Relaxed surfaces of LiCsSn2 (P63/mmc)

Miller indices refer to the conventional cell with roughly a = 9.4 Å, c = 31.0 Å. A slab's termination, or an adsorbate's site, needn't be the most stable one. Unless it was free, the lattice is the bulk crystal's, which may come from another functional.

A (10-17) slab (48 Cs, 48 Li and 96 Sn atoms), relaxed in r2SCAN+rVV10 with the first 114 atoms held:
192
Lattice="9.4166 0 0 4.7083 64.9539 0 0 0 31.9426" pbc="T T F"
Li 9.417 8.474 12.405
Sn 3.216 29.221 12.544
Sn 6.201 29.221 12.544
Sn 4.708 17.892 12.66
Sn 9.417 19.127 12.85
Li 2.352 31.936 12.89
Li 7.065 31.936 12.89
Li 4.708 15.103 13.215
Cs 9.417 15.08 13.179
Sn 7.924 34.651 13.237
Sn 10.909 34.651 13.237
Sn 4.708 51.05 13.151
Sn 3.216 43.988 13.344
Sn 6.201 43.988 13.344
Sn 4.708 1.737 13.475
Sn 9.417 11.074 13.581
Cs 7.236 38.65 13.654
Cs 11.597 38.65 13.654
Sn 7.924 59.629 13.667
Sn 10.909 59.629 13.667
Sn 4.708 12.318 13.789
Cs 9.417 46.363 13.827
Li 4.708 46.381 13.866
Cs 4.708 21.726 14.026
Li 9.417 21.726 14.026
Cs 7.062 54.203 14.026
Cs 11.771 54.203 14.026
Cs 4.708 62.044 14.225
Li 9.417 62.026 14.186
Sn 4.708 31.134 14.263
Cs 2.181 4.803 14.398
Cs 7.236 4.803 14.398
Sn 6.201 48.778 14.385
Sn 12.632 48.778 14.385
Sn 9.417 32.379 14.471
Sn 4.708 41.716 14.577
Sn 7.924 64.419 14.708
Sn 10.909 64.419 14.708
Sn 1.492 8.802 14.815
Sn 7.924 8.802 14.815
Li 4.708 28.35 14.837
Cs 9.417 28.372 14.873
Sn 9.417 57.357 14.901
Li 2.352 11.516 15.162
Li 7.065 11.516 15.162
Sn 9.417 24.325 15.202
Sn 4.708 25.561 15.392
Sn 3.216 14.232 15.508
Sn 6.201 14.232 15.508
Li 9.417 34.979 15.647
Cs 4.708 34.803 15.743
Sn 9.417 41.212 15.734
Li 7.06 42.801 15.81
Li 11.773 42.801 15.81
Sn 4.708 44.396 15.902
Cs 2.354 18.143 15.971
Cs 7.062 18.143 15.971
Li 4.708 50.62 15.971
Cs 9.417 50.62 15.971
Sn 4.708 56.843 16.04
Li 7.06 58.439 16.133
Li 11.773 58.439 16.133
Cs 9.417 1.483 16.2
Sn 9.417 60.028 16.209
Li 4.708 1.307 16.296
Sn 7.924 22.054 16.435
Sn 10.909 22.054 16.435
Sn 9.417 10.725 16.551
Sn 4.708 11.96 16.741
Li 2.356 24.769 16.78
Li 7.06 24.769 16.78
Sn 9.417 43.883 17.042
Cs 4.708 7.913 17.07
Li 9.417 7.936 17.106
Sn 3.216 27.484 17.128
Sn 6.201 27.484 17.128
Sn 7.924 36.821 17.235
Sn 10.909 36.821 17.235
Sn 4.708 59.524 17.365
Sn 4.708 3.907 17.472
Cs 2.528 31.483 17.545
Cs 6.889 31.483 17.545
Sn 6.201 52.462 17.558
Sn 12.632 52.462 17.558
Sn 9.417 5.151 17.679
Cs 4.708 39.196 17.718
Li 9.417 39.214 17.757
Li 4.708 14.559 17.917
Cs 9.417 14.559 17.917
Cs 7.062 47.036 17.917
Cs 11.771 47.036 17.917
Li 4.708 54.858 18.077
Cs 9.417 54.877 18.115
Sn 9.417 23.967 18.154
Sn 7.924 41.611 18.275
Sn 10.909 41.611 18.275
Cs 7.236 62.589 18.289
Cs 11.597 62.589 18.289
Sn 4.708 25.212 18.361
Sn 9.417 34.549 18.468
Sn 6.201 57.252 18.599
Sn 12.632 57.252 18.599
Sn 3.216 1.635 18.705
Sn 6.201 1.635 18.705
Li 9.417 21.183 18.727
Cs 4.708 21.205 18.764
Sn 4.708 50.19 18.791
Li 2.356 4.349 19.053
Li 7.06 4.349 19.053
Sn 4.708 17.158 19.092
Sn 9.417 18.394 19.282
Sn 1.492 7.065 19.398
Sn 7.924 7.065 19.398
Li 4.708 27.811 19.538
Sn 9.417 6.301 8.031
Li 2.027 8.083 7.973
Li 7.39 8.083 7.973
Li 4.708 64.94 8.321
Cs 4.708 21.426 9.202
Sn 9.417 9.179 9.465
Sn 4.708 17.857 9.577
Sn 1.499 1.855 9.725
Sn 7.918 1.855 9.725
Sn 9.417 19.67 9.817
Cs 4.708 3.753 10.049
Li 9.417 4.262 10.112
Li 4.708 29.191 10.17
Sn 1.491 6.823 10.552
Sn 7.926 6.823 10.552
Cs 2.346 12.201 10.768
Cs 7.071 12.201 10.768
Li 9.417 35.268 10.937
Sn 3.204 15.868 11.003
Sn 6.213 15.868 11.003
Sn 4.708 64.569 11.07
Li 2.326 18.631 11.165
Li 7.09 18.631 11.165
Sn 4.708 31.607 11.363
Sn 9.417 32.626 11.525
Sn 7.933 21.47 11.612
Sn 10.9 21.47 11.612
Li 4.708 42.178 11.801
Sn 4.708 48.511 11.773
Cs 9.417 42.513 12.038
Li 9.417 57.996 12.091
Sn 9.417 63.982 12.14
Li 2.375 0.658 12.213
Li 7.042 0.658 12.213
Sn 9.417 2.328 12.231
Cs 2.319 25.297 12.42
Cs 7.098 25.297 12.42
Cs 4.708 8.671 12.54
Cs 2.337 11.016 19.503
Cs 7.08 11.016 19.503
Cs 9.417 27.592 19.462
Cs 4.708 43.37 19.472
Li 7.033 35.586 19.741
Li 11.8 35.586 19.741
Sn 4.708 33.997 19.775
Sn 9.417 37.188 19.781
Cs 9.417 58.705 19.845
Li 4.708 58.996 20.133
Sn 4.708 52.718 20.173
Sn 3.224 14.819 20.332
Sn 6.192 14.819 20.332
Sn 4.708 3.516 20.446
Sn 9.417 4.895 20.715
Li 2.384 17.666 20.778
Li 7.033 17.666 20.778
Li 4.708 0.872 20.944
Sn 1.505 20.428 20.937
Sn 7.912 20.428 20.937
Sn 4.708 36.72 21.015
Cs 2.337 24.139 21.227
Cs 7.08 24.139 21.227
Sn 3.222 29.566 21.255
Sn 6.195 29.566 21.255
Cs 7.144 39.582 21.466
Cs 11.689 39.582 21.466
Cs 9.417 32.118 21.734
Cs 4.708 6.804 21.755
Li 4.708 32.059 21.927
Sn 4.708 16.623 22.124
Sn 9.417 18.441 22.367
Sn 4.708 27.225 22.393
Sn 3.26 34.54 22.355
Sn 6.157 34.54 22.355
Cs 9.417 14.871 22.739
Cs 9.417 36.019 23.477
Li 2.379 28.308 23.638
Li 7.038 28.308 23.638
Sn 4.708 29.9 23.846

A (10-17) slab (48 Cs, 48 Li and 96 Sn atoms), relaxed in r2SCAN+rVV10 with the first 114 atoms held:
192
Lattice="9.4166 0 0 4.7083 64.9539 0 0 0 31.9426" pbc="T T F"
Li 9.417 8.474 12.405
Sn 3.216 29.221 12.544
Sn 6.201 29.221 12.544
Sn 4.708 17.892 12.66
Sn 9.417 19.127 12.85
Li 2.352 31.936 12.89
Li 7.065 31.936 12.89
Li 4.708 15.103 13.215
Cs 9.417 15.08 13.179
Sn 7.924 34.651 13.237
Sn 10.909 34.651 13.237
Sn 4.708 51.05 13.151
Sn 3.216 43.988 13.344
Sn 6.201 43.988 13.344
Sn 4.708 1.737 13.475
Sn 9.417 11.074 13.581
Cs 7.236 38.65 13.654
Cs 11.597 38.65 13.654
Sn 7.924 59.629 13.667
Sn 10.909 59.629 13.667
Sn 4.708 12.318 13.789
Cs 9.417 46.363 13.827
Li 4.708 46.381 13.866
Cs 4.708 21.726 14.026
Li 9.417 21.726 14.026
Cs 7.062 54.203 14.026
Cs 11.771 54.203 14.026
Cs 4.708 62.044 14.225
Li 9.417 62.026 14.186
Sn 4.708 31.134 14.263
Cs 2.181 4.803 14.398
Cs 7.236 4.803 14.398
Sn 6.201 48.778 14.385
Sn 12.632 48.778 14.385
Sn 9.417 32.379 14.471
Sn 4.708 41.716 14.577
Sn 7.924 64.419 14.708
Sn 10.909 64.419 14.708
Sn 1.492 8.802 14.815
Sn 7.924 8.802 14.815
Li 4.708 28.35 14.837
Cs 9.417 28.372 14.873
Sn 9.417 57.357 14.901
Li 2.352 11.516 15.162
Li 7.065 11.516 15.162
Sn 9.417 24.325 15.202
Sn 4.708 25.561 15.392
Sn 3.216 14.232 15.508
Sn 6.201 14.232 15.508
Li 9.417 34.979 15.647
Cs 4.708 34.803 15.743
Sn 9.417 41.212 15.734
Li 7.06 42.801 15.81
Li 11.773 42.801 15.81
Sn 4.708 44.396 15.902
Cs 2.354 18.143 15.971
Cs 7.062 18.143 15.971
Li 4.708 50.62 15.971
Cs 9.417 50.62 15.971
Sn 4.708 56.843 16.04
Li 7.06 58.439 16.133
Li 11.773 58.439 16.133
Cs 9.417 1.483 16.2
Sn 9.417 60.028 16.209
Li 4.708 1.307 16.296
Sn 7.924 22.054 16.435
Sn 10.909 22.054 16.435
Sn 9.417 10.725 16.551
Sn 4.708 11.96 16.741
Li 2.356 24.769 16.78
Li 7.06 24.769 16.78
Sn 9.417 43.883 17.042
Cs 4.708 7.913 17.07
Li 9.417 7.936 17.106
Sn 3.216 27.484 17.128
Sn 6.201 27.484 17.128
Sn 7.924 36.821 17.235
Sn 10.909 36.821 17.235
Sn 4.708 59.524 17.365
Sn 4.708 3.907 17.472
Cs 2.528 31.483 17.545
Cs 6.889 31.483 17.545
Sn 6.201 52.462 17.558
Sn 12.632 52.462 17.558
Sn 9.417 5.151 17.679
Cs 4.708 39.196 17.718
Li 9.417 39.214 17.757
Li 4.708 14.559 17.917
Cs 9.417 14.559 17.917
Cs 7.062 47.036 17.917
Cs 11.771 47.036 17.917
Li 4.708 54.858 18.077
Cs 9.417 54.877 18.115
Sn 9.417 23.967 18.154
Sn 7.924 41.611 18.275
Sn 10.909 41.611 18.275
Cs 7.236 62.589 18.289
Cs 11.597 62.589 18.289
Sn 4.708 25.212 18.361
Sn 9.417 34.549 18.468
Sn 6.201 57.252 18.599
Sn 12.632 57.252 18.599
Sn 3.216 1.635 18.705
Sn 6.201 1.635 18.705
Li 9.417 21.183 18.727
Cs 4.708 21.205 18.764
Sn 4.708 50.19 18.791
Li 2.356 4.349 19.053
Li 7.06 4.349 19.053
Sn 4.708 17.158 19.092
Sn 9.417 18.394 19.282
Sn 1.492 7.065 19.398
Sn 7.924 7.065 19.398
Li 4.708 27.811 19.538
Sn 9.417 6.341 8.042
Li 2.112 8.057 8.068
Li 7.305 8.057 8.068
Li 4.708 64.904 8.338
Cs 4.708 21.402 9.18
Sn 9.417 9.159 9.479
Sn 4.708 17.821 9.553
Sn 1.499 1.834 9.727
Sn 7.917 1.834 9.727
Sn 9.417 19.706 9.802
Cs 4.708 3.763 10.029
Li 9.417 4.255 10.077
Li 4.708 29.191 10.169
Sn 1.491 6.804 10.583
Sn 7.926 6.804 10.583
Cs 2.347 12.18 10.757
Cs 7.07 12.18 10.757
Li 9.417 35.271 10.937
Sn 3.194 15.876 11.017
Sn 6.223 15.876 11.017
Li 2.323 18.631 11.146
Li 7.094 18.631 11.146
Sn 4.708 64.557 11.09
Sn 4.708 31.606 11.363
Sn 9.417 32.627 11.525
Sn 7.924 21.457 11.623
Sn 10.91 21.457 11.623
Li 4.708 42.173 11.8
Sn 4.708 48.496 11.78
Cs 9.417 42.507 12.039
Li 9.417 57.997 12.09
Sn 9.417 63.986 12.136
Li 2.372 0.663 12.22
Li 7.045 0.663 12.22
Sn 9.417 2.329 12.227
Cs 2.322 25.303 12.421
Cs 7.094 25.303 12.421
Cs 4.708 8.659 12.514
Cs 2.333 11.013 19.5
Cs 7.083 11.013 19.5
Cs 9.417 27.596 19.461
Cs 4.708 43.366 19.472
Li 7.033 35.585 19.74
Li 11.8 35.585 19.74
Sn 4.708 33.994 19.773
Sn 9.417 37.187 19.781
Cs 9.417 58.712 19.858
Li 4.708 59.005 20.136
Sn 4.708 52.733 20.167
Sn 3.215 14.832 20.322
Sn 6.202 14.832 20.322
Sn 4.708 3.515 20.446
Sn 9.417 4.893 20.714
Li 2.387 17.664 20.798
Li 7.03 17.664 20.798
Li 4.708 0.865 20.944
Sn 1.514 20.417 20.924
Sn 7.902 20.417 20.924
Sn 4.708 36.716 21.015
Cs 2.34 24.145 21.227
Cs 7.077 24.145 21.227
Sn 3.219 29.559 21.258
Sn 6.198 29.559 21.258
Cs 7.142 39.581 21.469
Cs 11.691 39.581 21.469
Cs 9.417 32.125 21.736
Cs 4.708 6.803 21.757
Li 4.708 32.054 21.923
Sn 4.708 16.586 22.14
Sn 9.417 18.474 22.39
Sn 4.708 27.22 22.396
Sn 3.259 34.535 22.353
Sn 6.157 34.535 22.353
Cs 9.417 14.893 22.758
Cs 9.417 36.021 23.476
Li 2.377 28.304 23.641
Li 7.039 28.304 23.641
Sn 4.708 29.895 23.847

A (11-20) slab (48 Cs, 48 Li and 96 Sn atoms), relaxed in r2SCAN+rVV10 with the first 80 atoms held:
192
Lattice="16.3101 0 0 0 30.9886 0 0 0 30.3337" pbc="T T F"
Cs 9.414 7.747 12.727
Cs 6.896 23.241 12.727
Cs 4.078 0 12.9
Cs 12.233 0 12.9
Li 6.795 3.872 12.903
Li 14.95 3.872 12.898
Li 6.795 11.622 12.903
Li 14.95 11.622 12.898
Cs 4.078 15.494 12.9
Cs 12.233 15.494 12.9
Li 1.36 19.367 12.898
Li 9.515 19.367 12.903
Li 1.36 27.116 12.898
Li 9.515 27.116 12.903
Cs 1.259 7.747 13.074
Cs 15.051 23.241 13.074
Sn 0.862 2.273 13.762
Sn 4.575 5.473 13.762
Sn 4.575 10.021 13.762
Sn 0.862 13.221 13.762
Sn 15.448 17.767 13.762
Sn 11.735 20.967 13.762
Sn 11.735 25.515 13.762
Sn 15.448 28.715 13.762
Li 0 0 15.255
Cs 8.155 0 15.255
Sn 14.587 2.273 15.255
Sn 5.437 3.03 15.255
Li 2.721 3.872 15.255
Cs 10.873 3.915 15.255
Sn 0 4.697 15.255
Sn 7.16 5.473 15.255
Li 5.437 7.747 15.255
Cs 13.792 7.747 15.255
Sn 7.16 10.021 15.255
Sn 0 10.797 15.255
Li 2.721 11.622 15.255
Cs 10.873 11.579 15.255
Sn 5.437 12.465 15.255
Sn 14.587 13.221 15.255
Li 0 15.494 15.255
Cs 8.155 15.494 15.255
Sn 1.723 17.767 15.255
Sn 10.873 18.524 15.255
Cs 5.437 19.41 15.255
Li 13.589 19.367 15.255
Sn 0 20.191 15.255
Sn 9.15 20.967 15.255
Cs 2.518 23.241 15.255
Li 10.873 23.241 15.255
Sn 9.15 25.515 15.255
Sn 0 26.292 15.255
Cs 5.437 27.073 15.255
Li 13.589 27.116 15.255
Sn 10.873 27.959 15.255
Sn 1.723 28.715 15.255
Sn 0.862 2.273 16.747
Sn 4.575 5.473 16.747
Sn 4.575 10.021 16.747
Sn 0.862 13.221 16.747
Sn 15.448 17.767 16.747
Sn 11.735 20.967 16.747
Sn 11.735 25.515 16.747
Sn 15.448 28.715 16.747
Cs 1.259 7.747 17.435
Cs 15.051 23.241 17.435
Cs 4.078 0 17.609
Cs 12.233 0 17.609
Li 6.795 3.872 17.607
Li 14.95 3.872 17.611
Li 6.795 11.622 17.607
Li 14.95 11.622 17.611
Cs 4.078 15.494 17.609
Cs 12.233 15.494 17.609
Li 1.36 19.367 17.611
Li 9.515 19.367 17.607
Li 1.36 27.116 17.611
Li 9.515 27.116 17.607
Cs 9.414 7.747 17.782
Cs 6.896 23.241 17.782
Cs 11.731 0.451 7.977
Cs 11.731 15.043 7.977
Cs 4.579 15.945 7.977
Cs 4.579 30.538 7.977
Li 15.173 3.614 8.23
Li 6.387 4.019 8.167
Li 6.387 11.475 8.167
Li 15.173 11.88 8.23
Li 1.137 19.109 8.23
Li 9.923 19.513 8.167
Li 9.923 26.97 8.167
Li 1.137 27.374 8.23
Cs 9.984 7.747 8.275
Cs 6.326 23.241 8.275
Sn 8.658 2.472 8.661
Sn 12.923 5.252 8.726
Sn 12.923 10.243 8.726
Sn 8.658 13.023 8.661
Sn 7.652 17.966 8.661
Sn 3.387 20.746 8.726
Sn 3.387 25.737 8.726
Sn 7.652 28.517 8.661
Li 13.791 7.747 10.039
Li 2.519 23.241 10.039
Li 8.155 0 10.117
Li 8.155 15.494 10.117
Li 10.802 3.924 10.155
Li 10.802 11.571 10.155
Li 5.508 19.418 10.155
Li 5.508 27.065 10.155
Sn 6.231 2.338 10.42
Sn 7.958 4.808 10.371
Sn 15.385 5.342 10.427
Sn 15.385 10.152 10.427
Sn 7.958 10.686 10.371
Sn 6.231 13.156 10.42
Sn 10.079 17.833 10.42
Sn 8.352 20.302 10.371
Sn 0.925 20.836 10.427
Sn 0.925 25.647 10.427
Sn 8.352 26.181 10.371
Sn 10.079 28.65 10.42
Sn 13.59 2.914 10.488
Sn 13.59 12.58 10.488
Sn 2.72 18.409 10.488
Sn 2.72 28.074 10.488
Cs 0 0 10.849
Cs 0 15.494 10.849
Cs 2.661 3.957 10.877
Cs 5.518 7.747 10.886
Cs 2.661 11.538 10.877
Cs 13.649 19.451 10.877
Cs 10.792 23.241 10.886
Cs 13.649 27.032 10.877
Sn 8.919 2.318 11.653
Sn 12.735 5.479 11.717
Sn 12.735 10.015 11.717
Sn 8.919 13.177 11.653
Sn 7.391 17.812 11.653
Sn 3.575 20.974 11.717
Sn 3.575 25.509 11.717
Sn 7.391 28.671 11.653
Sn 9.054 2.362 18.363
Sn 9.054 13.133 18.363
Sn 7.256 17.856 18.363
Sn 7.256 28.627 18.363
Sn 12.879 5.599 18.504
Sn 12.879 9.896 18.504
Sn 3.431 21.093 18.504
Sn 3.431 25.39 18.504
Cs 5.782 7.747 19.684
Cs 10.528 23.241 19.684
Cs 0 0 19.82
Cs 2.817 3.844 19.803
Cs 2.817 11.651 19.803
Cs 0 15.494 19.82
Cs 13.494 19.338 19.803
Cs 13.494 27.145 19.803
Li 8.155 0 19.871
Li 10.969 3.901 19.942
Sn 8.185 4.751 19.936
Sn 15.504 5.355 19.917
Sn 15.504 10.139 19.917
Sn 8.185 10.744 19.936
Li 10.969 11.594 19.942
Li 8.155 15.494 19.871
Li 5.341 19.395 19.942
Sn 8.125 20.245 19.936
Sn 0.806 20.849 19.917
Sn 0.806 25.634 19.917
Sn 8.125 26.238 19.936
Li 5.341 27.088 19.942
Sn 6.468 2.359 19.991
Sn 13.726 2.985 19.986
Sn 13.726 12.509 19.986
Sn 6.468 13.135 19.991
Sn 9.842 17.853 19.991
Sn 2.584 18.48 19.986
Sn 2.584 28.003 19.986
Sn 9.842 28.63 19.991
Li 13.916 7.747 20.234
Li 2.394 23.241 20.234
Sn 9.035 2.306 21.399
Sn 9.035 13.188 21.399
Sn 7.275 17.801 21.399
Sn 7.275 28.682 21.399
Sn 12.996 5.304 21.516
Sn 12.996 10.191 21.516
Sn 3.314 20.798 21.516
Sn 3.314 25.685 21.516
Cs 10.14 7.747 22.188
Cs 6.17 23.241 22.188
